Relaxed structures: MgMnCr4Se8

In MgMnCr4Se8, one Cr atom in 8 was replaced by Ti, Co or Cd. All runs used one cell of 28 atoms, in which the atoms and the lattice relaxed.

MgMnCr4Se8 (I-4m2), spin-polarized, relaxed in r2SCAN:
{"group": "I-4m2", "cell": {"a": 7.558, "c": 10.685}, "sites": [["Cr", "8i", 0, 0.2505, 0.6253], ["Mg", "2a", 0, 0, 0], ["Mn", "2c", 0, 0.5, 0.25], ["Se", "8i", 0, 0.2282, 0.3859], ["Se", "8i", 0, 0.2744, 0.8629]]}

MgMnCr4Se8 (I-4m2), spin-polarized, relaxed in PBEsol:
{"group": "I-4m2", "cell": {"a": 7.461, "c": 10.543}, "sites": [["Cr", "8i", 0, 0.2504, 0.6252], ["Mg", "2a", 0, 0, 0], ["Mn", "2c", 0, 0.5, 0.25], ["Se", "8i", 0, 0.2287, 0.3855], ["Se", "8i", 0, 0.2765, 0.8619]]}

MgMnCr4Se8 (I-4m2), spin-polarized, relaxed in r2SCAN+rVV10:
{"group": "I-4m2", "cell": {"a": 7.527, "c": 10.639}, "sites": [["Cr", "8i", 0, 0.2505, 0.6253], ["Mg", "2a", 0, 0, 0], ["Mn", "2c", 0, 0.5, 0.25], ["Se", "8i", 0, 0.2285, 0.3857], ["Se", "8i", 0, 0.2741, 0.863]]}

MgMnCr4Se8 (I-4m2), spin-polarized, relaxed in HSE06:
{"group": "I-4m2", "cell": {"a": 7.565, "c": 10.696}, "sites": [["Cr", "8i", 0, 0.2504, 0.6252], ["Mg", "2a", 0, 0, 0], ["Mn", "2c", 0, 0.5, 0.25], ["Se", "8i", 0, 0.2262, 0.3869], ["Se", "8i", 0, 0.2751, 0.8625]]}

MgMnCr4Se8 (started in I-4m2), spin-polarized, relaxed in HISS:
{"group": "F-43m", "cell": {"a": 10.688}, "sites": [["Cr", "16e", 0.1252, 0.1252, 0.3748], ["Mg", "4a", 0, 0, 0], ["Mn", "4d", 0.25, 0.25, 0.75], ["Se", "16e", 0.1129, 0.1129, 0.6129], ["Se", "16e", 0.1374, 0.1374, 0.1374]]}

Ti substituting for Cr in MgMnCr4Se8 (I-4m2), 1 in 8, spin-polarized, relaxed in r2SCAN:
28
Lattice="5.3542 0.0199 5.3542 5.3685 0 -5.3685 0.02 10.7005 0.02" pbc="T T T"
Cr 4.036 6.697 -4.008
Se 3.908 6.821 -1.461
Cr 6.707 1.345 -1.351
Se 6.843 3.895 -1.428
Cr 1.36 6.697 -1.332
Cr 4.037 9.365 -1.331
Se 4.14 1.228 -1.229
Se 6.599 9.49 -1.206
Mg 5.39 5.373 0.021
Se 6.575 1.223 1.206
Se 9.461 4.146 1.218
Se 1.241 6.633 1.241
Se 4.162 9.49 1.231
Cr 4.018 1.345 1.338
Ti 1.346 4.018 1.346
Cr 6.72 9.375 1.352
Se 1.466 1.418 1.466
Se 3.94 3.895 1.474
Se 6.852 6.843 1.484
Se 9.259 9.253 1.481
Mn 8.023 2.676 2.655
Mn 2.704 8.065 2.704
Se 3.883 1.476 3.883
Se 6.849 9.253 3.891
Cr 4.02 4.024 4.02
Se 6.586 4.146 4.092
Se 4.149 6.591 4.149
Mg 5.366 10.695 5.366

Ti substituting for Cr in MgMnCr4Se8 (I-4m2), 1 in 8, spin-polarized, relaxed in PBEsol:
28
Lattice="5.2466 0.0653 5.2466 5.3027 0 -5.3027 0.0653 10.5327 0.0653" pbc="T T T"
Cr 4.059 6.551 -3.912
Se 3.902 9.046 -3.769
Se 6.755 3.868 -1.496
Cr 6.604 1.367 -1.373
Se 3.896 6.704 -1.407
Se 1.534 9.046 -1.401
Cr 4.027 9.205 -1.276
Se 4.078 1.205 -1.225
Cr 1.391 6.551 -1.243
Se 6.551 9.371 -1.166
Mg 5.373 5.265 0.07
Mg 0.081 10.498 0.081
Se 6.455 1.231 1.152
Ti 1.201 4.12 1.201
Se 9.242 4.089 1.188
Se 4.136 9.371 1.248
Cr 3.93 1.367 1.301
Se 1.29 6.623 1.29
Se 1.428 1.502 1.428
Cr 6.657 9.247 1.354
Se 3.806 3.868 1.452
Se 6.81 6.764 1.507
Mn 7.881 2.598 2.579
Mn 2.734 8.011 2.734
Se 3.8 1.5 3.8
Se 6.491 4.089 3.939
Cr 3.955 4 3.955
Se 4.112 6.518 4.112

Ti substituting for Cr in MgMnCr4Se8 (I-4m2), 1 in 8, spin-polarized, relaxed in r2SCAN+rVV10:
28
Lattice="5.3323 0.0199 5.3323 5.3469 0 -5.3469 0.0199 10.6545 0.0199" pbc="T T T"
Cr 4.02 6.668 -3.992
Se 3.893 6.79 -1.454
Se 6.814 3.88 -1.419
Cr 6.679 1.339 -1.346
Cr 1.355 6.668 -1.327
Cr 4.021 9.325 -1.326
Se 4.121 1.226 -1.226
Se 6.574 9.447 -1.203
Mg 5.368 5.352 0.021
Se 6.549 1.22 1.202
Se 9.42 4.125 1.215
Se 1.237 6.609 1.237
Se 4.144 9.447 1.227
Cr 4.001 1.339 1.333
Ti 1.342 4.002 1.342
Cr 6.692 9.335 1.345
Se 1.459 1.409 1.459
Se 3.927 3.88 1.468
Se 6.823 6.812 1.477
Se 9.222 9.215 1.473
Mn 7.99 2.663 2.643
Mn 2.694 8.032 2.694
Se 3.869 1.468 3.869
Se 6.82 9.215 3.876
Cr 4.005 4.006 4.005
Se 6.562 4.125 4.073
Se 4.131 6.564 4.131
Mg 5.343 10.648 5.343

Ti substituting for Cr in MgMnCr4Se8 (I-4m2), 1 in 8, spin-polarized, relaxed in HSE06:
28
Lattice="5.3576 0.0168 5.3576 5.3736 0 -5.3736 0.0169 10.7183 0.0169" pbc="T T T"
Cr 4.037 6.71 -4.016
Se 3.903 6.838 -1.47
Se 6.852 3.893 -1.427
Cr 6.712 1.342 -1.349
Cr 1.357 6.71 -1.337
Cr 4.039 9.382 -1.335
Se 4.154 1.218 -1.219
Se 6.591 9.515 -1.201
Mg 5.391 5.382 0.017
Se 6.571 1.21 1.197
Se 9.471 4.164 1.204
Se 1.226 6.636 1.226
Se 4.173 9.515 1.218
Cr 4.024 1.342 1.338
Ti 1.348 4.02 1.348
Cr 6.721 9.388 1.348
Se 1.474 1.417 1.474
Se 3.947 3.893 1.478
Se 6.858 6.858 1.484
Se 9.26 9.262 1.481
Mn 8.029 2.679 2.656
Mn 2.7 8.075 2.7
Se 3.884 1.483 3.884
Se 6.854 9.262 3.886
Cr 4.022 4.029 4.022
Se 6.578 4.164 4.097
Se 4.159 6.587 4.159
Mg 5.368 10.71 5.368

Ti substituting for Cr in MgMnCr4Se8 (I-4m2), 1 in 8, spin-polarized, relaxed in HISS:
28
Lattice="5.3539 0.0127 5.3539 5.3669 0 -5.3669 0.0127 10.7129 0.0127" pbc="T T T"
Se 3.897 6.834 -1.47
Se 6.842 3.888 -1.421
Cr 6.705 1.338 -1.345
Cr 4.031 9.376 -1.336
Se 4.153 1.213 -1.214
Se 6.579 9.51 -1.2
Mg 5.381 5.379 0.015
Se 6.564 1.204 1.197
Se 9.46 4.162 1.202
Se 1.218 6.631 1.218
Se 4.167 9.51 1.213
Cr 4.022 1.338 1.339
Ti 1.346 4.016 1.346
Cr 9.381 6.72 1.339
Cr 6.712 9.381 1.345
Se 1.473 1.412 1.473
Se 3.946 3.888 1.475
Se 6.846 6.851 1.479
Se 9.249 9.255 1.476
Mn 8.023 2.673 2.657
Mn 2.694 8.067 2.694
Se 3.883 1.478 3.883
Se 6.843 9.255 3.882
Cr 4.018 4.024 4.018
Cr 6.706 6.72 4.014
Se 6.569 4.162 4.093
Se 4.153 6.579 4.153
Mg 5.36 10.702 5.36

Co substituting for Cr in MgMnCr4Se8 (I-4m2), 1 in 8, spin-polarized, relaxed in r2SCAN:
28
Lattice="5.3164 0.0059 5.3164 5.323 0 -5.323 0.0059 10.6258 0.0059" pbc="T T T"
Se 4.2 4.078 -4.094
Cr 4.012 6.62 -3.979
Se 3.879 9.163 -3.862
Mn 2.672 2.685 -2.651
Se 6.773 3.881 -1.553
Se 3.872 6.766 -1.451
Cr 6.648 1.357 -1.354
Se 1.461 9.163 -1.444
Cr 1.344 6.62 -1.311
Cr 3.992 9.296 -1.331
Se 4.1 1.222 -1.223
Se 6.544 9.421 -1.225
Se 1.229 4.078 -1.123
Mg 0.008 0.024 0.008
Mg 5.315 5.289 -0.008
Se 6.531 1.248 1.208
Se 1.234 6.427 1.234
Se 4.098 9.421 1.221
Cr 3.969 1.357 1.325
Co 1.332 3.986 1.332
Cr 6.657 9.299 1.334
Se 1.442 1.56 1.442
Se 3.77 3.881 1.45
Se 6.785 6.746 1.462
Mn 2.655 7.946 2.655
Se 3.853 1.463 3.853
Cr 3.988 3.985 3.988
Se 4.113 6.527 4.113

Co substituting for Cr in MgMnCr4Se8 (I-4m2), 1 in 8, spin-polarized, relaxed in PBEsol:
28
Lattice="5.2463 0.004 5.2463 5.2523 0 -5.2523 0.004 10.4802 0.004" pbc="T T T"
Se 4.145 4.017 -4.037
Cr 3.959 6.526 -3.927
Se 3.814 9.025 -3.803
Mn 2.637 2.651 -2.615
Se 6.694 3.819 -1.556
Se 3.811 6.681 -1.441
Se 1.45 9.025 -1.439
Cr 6.561 1.338 -1.335
Cr 1.326 6.526 -1.294
Cr 3.938 9.169 -1.314
Se 4.042 1.212 -1.211
Se 6.458 9.288 -1.215
Se 1.216 4.017 -1.108
Mg 0.013 0.022 0.013
Mg 5.246 5.207 -0.007
Se 6.448 1.236 1.196
Se 1.219 6.339 1.219
Se 4.037 9.288 1.206
Cr 3.918 1.338 1.309
Co 1.308 3.936 1.308
Cr 6.566 9.171 1.313
Se 1.434 1.557 1.434
Se 3.697 3.819 1.442
Se 6.705 6.664 1.453
Mn 2.617 7.834 2.617
Se 3.793 1.449 3.793
Cr 3.938 3.928 3.938
Se 4.054 6.44 4.054

Co substituting for Cr in MgMnCr4Se8 (I-4m2), 1 in 8, spin-polarized, relaxed in r2SCAN+rVV10:
28
Lattice="5.3186 0.0004 5.3186 5.3068 0 -5.3068 0.0004 10.6286 0.0004" pbc="T T T"
Se 4.111 4.099 -4.098
Se 3.854 9.168 -3.853
Mn 2.655 2.674 -2.652
Se 6.776 3.861 -1.462
Se 3.857 6.767 -1.45
Se 1.453 9.168 -1.453
Cr 6.646 1.341 -1.327
Cr 3.98 9.297 -1.327
Se 4.095 1.22 -1.212
Se 1.209 4.099 -1.196
Se 6.526 9.417 -1.21
Mg 5.312 5.301 0.006
Mg 0.007 10.627 0.007
Se 6.531 1.222 1.224
Se 1.214 6.519 1.214
Se 4.097 9.417 1.219
Cr 3.98 1.341 1.339
Co 1.337 3.977 1.337
Cr 9.297 6.641 1.338
Cr 6.645 9.295 1.338
Se 1.457 1.463 1.457
Se 3.845 3.861 1.469
Se 6.769 6.763 1.462
Mn 2.652 7.971 2.652
Se 3.866 1.457 3.866
Cr 3.985 3.985 3.985
Cr 6.645 6.641 3.99
Se 4.098 6.532 4.098

Cd substituting for Cr in MgMnCr4Se8 (I-4m2), 1 in 8, spin-polarized, relaxed in r2SCAN:
28
Lattice="5.3874 -0.0494 5.3874 5.3577 0 -5.3577 -0.0491 10.767 -0.0491" pbc="T T T"
Mn 2.677 2.684 -2.681
Se 3.843 6.859 -1.515
Cr 3.981 9.408 -1.376
Cr 6.738 1.291 -1.301
Se 6.851 3.817 -1.317
Se 4.154 1.212 -1.204
Se 6.549 9.497 -1.226
Mg 5.335 5.373 -0.022
Mg -0.038 10.733 -0.038
Se 1.141 6.805 1.141
Se 9.343 4.166 1.211
Se 4.132 9.497 1.191
Se 6.622 1.158 1.264
Cd 1.334 4.014 1.334
Cr 9.333 6.723 1.314
Cr 6.682 9.378 1.325
Cr 4.057 1.291 1.38
Se 6.797 6.858 1.44
Se 1.535 1.254 1.535
Se 4.041 3.817 1.493
Se 9.21 9.253 1.465
Mn 2.644 8.084 2.644
Se 3.933 1.435 3.933
Se 6.823 9.253 3.852
Cr 4.012 3.995 4.012
Se 6.569 4.166 3.985
Cr 6.672 6.723 3.976
Se 4.095 6.586 4.095

Cd substituting for Cr in MgMnCr4Se8 (I-4m2), 1 in 8, spin-polarized, relaxed in PBEsol:
28
Lattice="5.3248 -0.0529 5.3248 5.2824 0 -5.2824 -0.0527 10.6078 -0.0527" pbc="T T T"
Mn 2.642 2.641 -2.64
Se 3.773 6.768 -1.509
Cr 3.93 9.269 -1.352
Cr 6.65 1.27 -1.272
Se 6.77 3.744 -1.297
Se 4.099 1.198 -1.184
Se 6.464 9.347 -1.2
Mg 5.257 5.301 -0.025
Mg -0.047 10.577 -0.047
Se 1.128 6.735 1.128
Se 9.2 4.098 1.205
Se 4.082 9.347 1.181
Se 6.543 1.144 1.261
Cd 1.302 3.948 1.302
Cr 9.215 6.617 1.304
Cr 6.597 9.236 1.315
Cr 4.011 1.27 1.367
Se 6.722 6.761 1.439
Se 1.538 1.212 1.538
Se 3.985 3.744 1.488
Se 9.079 9.104 1.469
Mn 2.616 7.966 2.616
Se 6.752 9.104 3.797
Se 3.874 1.423 3.874
Se 6.487 4.098 3.917
Cr 6.587 6.617 3.933
Cr 3.958 3.935 3.958
Se 4.045 6.495 4.045

Cd substituting for Cr in MgMnCr4Se8 (I-4m2), 1 in 8, spin-polarized, relaxed in r2SCAN+rVV10:
28
Lattice="5.3639 -0.0521 5.3639 5.3328 0 -5.3328 -0.0517 10.7205 -0.0517" pbc="T T T"
Mn 2.667 2.67 -2.665
Se 3.823 6.829 -1.51
Cr 3.961 9.367 -1.372
Cr 6.708 1.285 -1.293
Se 6.817 3.801 -1.308
Se 4.134 1.208 -1.199
Se 6.519 9.453 -1.223
Mg 5.304 5.353 -0.029
Mg -0.044 10.689 -0.044
Se 1.136 6.774 1.136
Se 9.299 4.143 1.21
Se 4.11 9.453 1.186
Se 6.595 1.153 1.263
Cd 1.327 3.994 1.327
Cr 9.289 6.69 1.307
Cr 6.65 9.335 1.317
Cr 4.039 1.285 1.375
Se 6.762 6.824 1.429
Se 1.527 1.246 1.527
Se 4.025 3.801 1.484
Se 9.168 9.212 1.455
Mn 2.632 8.047 2.632
Se 6.788 9.212 3.835
Se 3.917 1.427 3.917
Cr 3.994 3.976 3.994
Se 6.542 4.143 3.966
Cr 6.64 6.69 3.956
Se 4.073 6.555 4.073
